Hexagonal SrRh6Sn3Bi from first principles

This crystal was derived from SrRh6Sn3As (P-6m2; itself a constructed crystal) by replacing As by Bi.

We optimised the atoms and lattice with plane-wave r2SCAN in VASP, keeping the symmetry. For comparison we relaxed it with PBEsol (VASP) and the machine-learned potential PET-OMAD-S.

Computing times, on virtual CPUs of a shared Intel Xeon server
Method | k-points | One run
r2SCAN (VASP) | 5×5×8 | not given
r2SCAN (GPAW) | 5×5×8 | 15 min on 8 CPUs
PBEsol (VASP) | 5×5×8 | not given
LAK (VASP) | 5×5×8 | not given
r2SCAN-L (VASP) | 5×5×8 | not given
PET-OMAD-S | n/a | under 1 s on 1 CPU
One run is the wall time to compute the 11-atom cell from scratch, at fixed geometry with those k-points, plus any analysis of its bands, orbitals and charges, which differs between methods.

The density of states is a broadened average over interpolated bands, and can be 20% or more from the value at the Fermi level itself.

The crystal is hexagonal, P-6m2 (No. 187), with a = 7.650 Å, c = 4.117 Å. Its sites are Bi 1a (0, 0, 0); Sr 1e (2/3, 1/3, 0); Rh 3j (0.2027, 0.4055, 0), 3k (0.2649, 0.1324, 1/2); Sn 3k (0.0600, 0.5300, 1/2).

Property | r2SCAN | PBEsol | PET-OMAD-S
Formation energy (eV/atom) | −0.419 | −0.396 | −0.399
Volume per atom (Å³) | 18.97 | 18.57 | 18.51
Bulk modulus (GPa) | n/a | n/a | 143
Density of states within 0.4 eV of E_F (states/eV per atom) | 0.45 | 0.48 | n/a

It has no band gap in r2SCAN, and the states at the Fermi level are mainly Rh d.

At 0 K, PET-OMAD-S finds no imaginary vibration in a supercell of 22 atoms.